Relaxed surfaces of Au3Pt2Ag (Amm2)

Miller indices refer to the conventional cell with roughly a = 4.8 Å, b = 8.5 Å, c = 4.9 Å. A slab's termination, or an adsorbate's site, needn't be the most stable one. Unless it was free, the lattice is the bulk crystal's, which may come from another functional.

A (100) slab (2 Ag, 6 Au and 4 Pt atoms), relaxed in RPBE with the first 6 atoms held:
12
Lattice="4.9845 0 0 -2.4777 4.3251 0 0 0 21.7187" pbc="T T F"
Au 0.021 0.036 5.884
Pt 2.531 1.48 6.006
Pt 0.027 2.932 6.006
Ag 0.833 1.438 8.39
Au 3.334 2.821 8.39
Au 0.79 4.295 8.39
Au 0.018 0.031 10.815
Pt 2.536 1.476 10.821
Pt 0.02 2.934 10.821
Ag 0.839 1.448 13.333
Au 3.335 2.867 13.278
Au 0.83 4.319 13.278

A (100) slab with OH added as an adsorbate (6 Ag, 18 Au, 1 H, 1 O and 12 Pt atoms), relaxed in RPBE with the first 18 atoms held:
38
Lattice="-7.4623 4.3251 0 -0.029 -8.6501 0 0 0 21.7187" pbc="T T F"
Au -1.683 -5.794 5.932
Au -4.19 -4.341 5.932
Ag -6.658 -2.887 5.874
Ag -1.674 -2.887 5.874
Au -4.161 -1.469 5.932
Au -6.668 -0.015 5.932
Au -1.684 -0.015 5.932
Ag -4.151 1.438 5.874
Au -6.639 2.856 5.932
Pt -2.479 -7.183 8.39
Pt -5 -5.722 8.39
Au -7.479 -4.304 8.39
Au -2.495 -4.304 8.39
Pt -4.957 -2.858 8.39
Pt -7.478 -1.397 8.39
Pt -2.493 -1.397 8.39
Au -4.972 0.021 8.39
Pt -7.435 1.468 8.39
Au -1.676 -5.844 10.85
Au -4.227 -4.377 10.809
Ag -1.7 -2.917 10.814
Au -4.187 -1.51 10.814
Au -1.723 -0.047 10.815
Ag -4.175 1.411 10.806
Au -6.656 2.801 10.806
Ag -6.682 -2.914 10.854
Au -6.731 -0.079 10.874
Pt -2.538 -7.195 13.202
Pt -5.009 -5.727 13.204
Pt -4.941 -2.873 13.196
Pt -2.493 -1.404 13.208
Pt -7.455 1.503 13.198
Au -0.03 -8.641 13.334
Pt -0.031 -5.684 13.348
Au -2.523 -4.284 13.339
Au -4.95 0.041 13.335
O -7.375 -1.615 15.33
H -0.83 -5.938 15.661

A (100) slab with OH added as an adsorbate (6 Ag, 18 Au, 1 H, 1 O and 12 Pt atoms), relaxed in RPBE with the first 18 atoms held:
38
Lattice="-7.4623 4.3251 0 -0.029 -8.6501 0 0 0 21.7187" pbc="T T F"
Au -1.683 -5.794 5.932
Au -4.19 -4.341 5.932
Ag -6.658 -2.887 5.874
Ag -1.674 -2.887 5.874
Au -4.161 -1.469 5.932
Au -6.668 -0.015 5.932
Au -1.684 -0.015 5.932
Ag -4.151 1.438 5.874
Au -6.639 2.856 5.932
Pt -2.479 -7.183 8.39
Pt -5 -5.722 8.39
Au -7.479 -4.304 8.39
Au -2.495 -4.304 8.39
Pt -4.957 -2.858 8.39
Pt -7.478 -1.397 8.39
Pt -2.493 -1.397 8.39
Au -4.972 0.021 8.39
Pt -7.435 1.468 8.39
Ag -6.68 -2.925 10.837
Ag -1.697 -2.928 10.804
Au -4.191 -1.525 10.833
Au -6.702 -0.069 10.833
Au -1.735 -0.06 10.801
Ag -4.154 1.433 10.776
Au -6.652 2.79 10.801
Au -1.661 -5.843 10.882
Au -4.244 -4.346 10.882
Pt -0.028 -2.938 13.196
Pt -2.535 -1.484 13.196
Pt -2.533 1.379 13.205
Pt -5.007 2.812 13.205
Pt -0.1 -5.836 13.293
Au -2.53 -4.366 13.33
Pt -5.014 -2.988 13.293
Au -0.076 -0.131 13.279
Au -4.972 0.021 13.262
O -6.193 -2.085 14.922
H -6.62 -2.821 15.397

A (100) slab with O2H added as an adsorbate (6 Ag, 18 Au, 1 H, 2 O and 12 Pt atoms), relaxed in RPBE with the first 18 atoms held:
39
Lattice="-7.4623 4.3251 0 -0.029 -8.6501 0 0 0 21.7187" pbc="T T F"
Au -1.683 -5.794 5.932
Au -4.19 -4.341 5.932
Ag -6.658 -2.887 5.874
Ag -1.674 -2.887 5.874
Au -4.161 -1.469 5.932
Au -6.668 -0.015 5.932
Au -1.684 -0.015 5.932
Ag -4.151 1.438 5.874
Au -6.639 2.856 5.932
Pt -2.479 -7.183 8.39
Pt -5 -5.722 8.39
Au -7.479 -4.304 8.39
Au -2.495 -4.304 8.39
Pt -4.957 -2.858 8.39
Pt -7.478 -1.397 8.39
Pt -2.493 -1.397 8.39
Au -4.972 0.021 8.39
Pt -7.435 1.468 8.39
Au -4.213 -4.382 10.814
Ag -6.671 -2.924 10.813
Ag -1.683 -2.92 10.805
Au -4.167 -1.519 10.811
Au -6.709 -0.057 10.802
Ag -4.16 1.406 10.847
Au -6.65 2.805 10.809
Au -1.707 -5.877 10.875
Au -1.73 -0.037 10.85
Pt -5.012 -5.721 13.199
Pt -4.966 -2.86 13.206
Pt -7.439 -1.397 13.199
Pt -2.476 -1.444 13.2
Pt -7.435 1.46 13.205
Au -7.45 -4.313 13.332
Au -2.484 -4.268 13.328
Au -4.978 0.003 13.32
Pt -2.463 -7.171 13.363
O -2.437 1.378 15.379
O -3.503 -6.515 16.021
H -4.174 1.458 16.14
